Relaxed surfaces of TiNb4C4 (C2/m)

Miller indices refer to the conventional cell with roughly a = 10.4 Å, b = 3.1 Å, c = 7.7 Å, beta = 119.5°. A slab's termination, or an adsorbate's site, needn't be the most stable one. Unless it was free, the lattice is the bulk crystal's, which may come from another functional.

A (31-2) slab (20 C, 20 Nb and 5 Ti atoms), relaxed in r2SCAN:
45
Lattice="6.9739 0 0 -0.0353 7.0162 0 0 0 23.7881" pbc="T T F"
C 2.085 0.723 7.371
C 6.259 2.118 7.397
C 0.676 4.909 7.384
C 4.837 6.29 7.384
Nb 4.258 1.283 7.553
Nb 1.285 2.753 7.579
Nb 5.642 4.286 7.57
Nb 2.676 5.722 7.6
Ti -0.032 7.002 7.565
Nb 2.064 0.686 9.615
C 4.207 1.411 9.647
C 6.966 0 9.668
Ti 6.277 2.085 9.721
C 1.371 2.762 9.671
Nb 3.517 3.438 9.737
C 5.577 4.189 9.675
Nb 0.645 4.884 9.724
Nb 4.909 6.352 9.703
Nb 1.342 2.828 11.815
Nb 4.226 1.416 11.854
C 6.254 2.094 11.872
C 3.485 3.519 11.867
Ti 5.566 4.192 11.894
C 0.673 4.865 11.921
C 4.877 6.29 11.916
Nb 6.906 6.967 11.934
Nb 2.815 5.555 11.974
C 4.201 1.367 14.12
Nb 6.223 2.031 14.085
Nb 3.513 3.5 14.065
C 5.554 4.195 14.113
Nb 0.641 4.946 14.051
C 2.787 5.621 14.117
Ti 4.855 6.299 14.067
C 6.925 6.973 14.141
Nb 2.129 0.682 14.173
Nb 6.908 0.084 16.235
Ti 4.19 1.381 16.224
Nb 1.482 2.662 16.188
Nb 5.49 4.098 16.218
Nb 2.872 5.631 16.209
C 2.108 0.645 16.417
C 6.295 2.094 16.404
C 3.482 3.475 16.404
C 4.873 6.266 16.392

A (101) slab (20 C, 20 Nb and 5 Ti atoms), relaxed in r2SCAN:
45
Lattice="3.1337 0 0 0 15.7374 0 0 0 23.7262" pbc="T T F"
C 1.567 1.507 7.394
C 1.567 7.815 7.404
C 1.567 10.982 7.351
C 1.567 4.731 7.473
Nb 0 12.376 7.529
Nb 0 0.093 7.551
Nb 0 3.168 7.568
Ti 0 6.318 7.557
Nb 0 9.352 7.577
C 0 0.019 9.614
C 0 3.135 9.612
Ti 1.567 1.598 9.667
Nb 1.567 4.756 9.653
C 0 6.315 9.653
Nb 1.567 7.8 9.688
Nb 1.567 11.048 9.73
C 0 12.539 9.654
Nb 1.567 14.106 9.723
Nb 0 0.032 11.751
C 1.567 1.594 11.821
Nb 0 3.07 11.813
C 1.567 14.146 11.84
Nb 0 6.382 11.913
C 1.567 7.858 11.905
C 1.567 11.043 11.887
Ti 0 12.595 11.863
Nb 0 9.42 11.975
Nb 1.567 1.652 14.039
Nb 1.567 11.083 14.003
Nb 1.567 14.141 13.996
C 0 3.137 14.073
Nb 1.567 4.696 14.073
C 0 6.317 14.114
Ti 1.567 7.854 14.06
C 0 9.433 14.113
C 0 12.65 14.072
Nb 0 0.1 16.15
Ti 0 3.134 16.169
Nb 0 6.284 16.158
Nb 0 9.359 16.175
Nb 0 12.814 16.197
C 1.567 1.637 16.322
C 1.567 4.721 16.253
C 1.567 7.945 16.332
C 1.567 14.208 16.375

A (001) slab (8 C, 8 Nb and 2 Ti atoms), relaxed in r2SCAN:
18
Lattice="3.1337 0 0 -1.5669 5.209 0 0 0 26.6197" pbc="T T F"
Nb 0 4.739 7.516
C 0 0.872 7.922
Nb 1.567 2.246 8.683
C 0 3.794 9.322
Ti 1.567 5.204 10.037
C 1.567 1.413 10.621
Nb 0.001 2.902 11.255
C 1.567 4.303 11.983
Nb 1.567 0.431 12.589
Nb 1.567 3.411 14.031
C 0 4.749 14.637
Nb -0.001 0.94 15.365
C 1.566 2.429 15.999
Ti 0 3.847 16.583
C 0 0.048 17.298
Nb 1.566 1.596 17.937
C 0 2.97 18.698
Nb 1.566 4.312 19.104

A (201) slab (16 C, 16 Nb and 4 Ti atoms), relaxed in r2SCAN:
36
Lattice="3.1337 0 0 1.5669 11.2355 0 0 0 26.5455" pbc="T T F"
C 3.134 7.338 7.642
Nb 1.567 8.729 7.561
Nb 1.567 5.818 8.176
C 3.134 4.284 8.3
Ti 1.567 2.867 8.738
C 3.134 1.312 8.93
Nb 3.134 11.043 9.264
C 1.567 9.399 9.555
Nb 3.134 7.94 9.932
Nb 3.134 4.724 10.536
C 1.567 3.273 10.809
Nb 3.134 1.739 11.091
C 1.567 0.154 11.348
Ti 1.567 9.893 11.675
C 3.134 8.35 12.032
Nb 1.567 6.762 12.455
C 3.134 5.229 12.707
Nb 1.567 3.794 13.012
Nb 1.567 0.538 13.533
C 1.567 10.339 13.838
Nb 3.134 8.806 14.091
C 1.567 7.218 14.514
Ti 3.134 5.675 14.87
C 1.567 4.179 15.198
Nb 3.134 2.594 15.455
C 1.567 1.059 15.737
Nb 1.567 10.844 16.01
Nb 1.567 7.628 16.614
C 3.134 6.169 16.99
Nb 1.567 4.525 17.281
C 3.134 3.021 17.616
Ti 1.567 1.466 17.808
C 3.134 0.048 18.246
Nb 3.134 9.75 18.369
C 1.567 8.23 18.903
Nb 3.134 6.839 18.985
